NbCr5RuPd (Pmm2)

This crystal was modelled from V6RuPd (Pm-3; itself a constructed crystal) by replacing V by Cr, then replacing 16.7% of the Cr by Nb in an ordered pattern.

We optimised the atoms and lattice with plane-wave PBEsol in GPAW, keeping the symmetry. For comparison we relaxed it with the machine-learned potential PET-OMat-S.

Computing times, on virtual CPUs of a shared Intel Xeon server
Method | k-points | One run
PBEsol (GPAW) | 9×9×9 | 3.6 min on 8 CPUs
RPA@r2SCAN (VASP) | n/a | not given
PET-OMat-S | n/a | under 1 s on 1 CPU
One run is the wall time to compute the 8-atom cell from scratch, at fixed geometry with those k-points, plus any analysis of its bands, orbitals and charges, which differs between methods. The RPA's time for a cell covers about twenty starts of its program, on the primitive cell and several k-meshes, which count as one run.

The properties listed below are for a state with no moment on Cr. The density of states is a broadened average over interpolated bands, and can be 20% or more from the value at the Fermi level itself.

Property | PBEsol | PET-OMat-S
Formation energy (eV/atom) | 0.131 | 0.161
Volume per atom (Å³) | 12.90 | 13.44
Bulk modulus (GPa) | n/a | 167
Density of states within 0.4 eV of E_F (states/eV per atom) | 1.32 | n/a

It has no band gap in PBEsol, and the states at the Fermi level are mainly Cr d.

At 0 K, PET-OMat-S finds no imaginary vibration in a supercell of 64 atoms. In PBEsol it is unstable against its elements. The RPA's numerical error is about 5 meV per atom in a crystal with a clear gap and 15 in one without, or at times three times that, so it doesn't resolve smaller differences. Its formation energies count from magnetic elements whose own energies can be 0.1 to 0.2 eV per atom off. In RPA@r2SCAN (VASP), at the PBEsol geometry and so with some strain energy, this crystal's formation energy from the elements is 0.102 eV/atom, and its energy of mixing from Cr6RuPd and Nb6RuPd in the Pm-3 structure is 19.7 meV/atom.

data_NbCr5RuPd
_symmetry_space_group_name_H-M 'Pmm2'
_symmetry_Int_Tables_number 25
_cell_length_a 4.673
_cell_length_b 4.678
_cell_length_c 4.722
_cell_angle_alpha 90
_cell_angle_beta 90
_cell_angle_gamma 90
loop_
_atom_site_label
_atom_site_fract_x
_atom_site_fract_y
_atom_site_fract_z
Nb1 0.5 0 0.7507
Cr1 0.5 0 0.2438
Cr2 0 0.2412 0.4949
Cr3 0.234 0.5 0.0083
Ru1 0 0 0.008
Pd1 0.5 0.5 0.4911